Relaxed structures: Mg6As2BiSb

One point defect at a time was put into Mg6As2BiSb: As vacancy (site 1 of 2); Sb-on-As antisite (site 1 of 2). The perfect cell has 30 atoms. Its lattice was held, and the atoms relaxed.

A neutral As vacancy (site 1 of 2) in Mg6As2BiSb (C2), 30-atom cell, spin-polarized, relaxed in PBE:
{"group": "C2", "cell": {"a": 9.156, "b": 13.133, "c": 14.323, "beta": 108.3}, "sites": [["As", "2a", 0, 0.2004, 0], ["As", "4c", 0.1688, 0.6985, 0.3354], ["As", "4c", 0.1706, 0.4303, 0.8376], ["Bi", "2b", 0, 0.4614, 0.5], ["Bi", "4c", 0.1605, 0.9516, 0.8147], ["Mg", "4c", 0.0552, 0.5672, 0.1825], ["Mg", "4c", 0.0747, 0.3133, 0.1667], ["Mg", "4c", 0.0781, 0.8028, 0.6523], ["Mg", "4c", 0.0894, 0.3187, 0.6682], ["Mg", "4c", 0.0899, 0.8151, 0.1715], ["Mg", "4c", 0.1047, 0.0665, 0.1501], ["Mg", "4c", 0.2053, 0.0534, 0.5236], ["Mg", "4c", 0.2479, 0.3165, 0.0033], ["Mg", "4c", 0.2492, 0.3174, 0.501], ["Sb", "2a", 0, 0.6852, 0], ["Sb", "4c", 0.1565, 0.1771, 0.3365]]}

A neutral Sb-on-As antisite (site 1 of 2) in Mg6As2BiSb (C2), 30-atom cell, relaxed in PBE:
30
Lattice="-4.5782 0.0134 6.5665 -4.5782 0.0134 -6.5665 -4.5362 -13.5857 0" pbc="T T T"
Mg -9.147 -13.518 -5.765
Mg -6.809 -6.827 -5.753
As -9.129 -11.285 -4.251
Bi -4.567 -2.179 -3.884
Mg -7.165 -11.546 -2.434
Mg -11.101 -11.086 -2.435
Mg -6.78 -6.534 -2.356
Mg -7.17 -2.46 -2.435
Sb -6.863 -9.071 -0.905
Sb -2.252 -4.501 -0.905
Sb -6.867 0.02 -0.908
As -11.393 -9.076 -0.676
As -6.877 -4.47 -0.676
As -2.289 0.007 -0.693
Mg -9.155 -9.09 0.825
Mg -4.522 -9.11 0.756
Mg -6.884 -6.732 0.814
Mg -9.116 -4.456 0.825
Mg -4.592 -4.463 0.756
Mg -4.546 -0.041 0.801
Mg -6.816 -11.364 0.854
Mg -11.436 -11.287 0.863
Mg -6.835 -2.259 0.863
Mg -2.298 -2.209 0.854
As -4.563 -2.274 2.316
Sb -9.135 -6.773 2.515
Bi -4.557 -6.786 2.542
Bi -9.126 -11.38 2.683
Mg -6.528 -2.013 4.133
Mg -6.912 -7.025 4.211
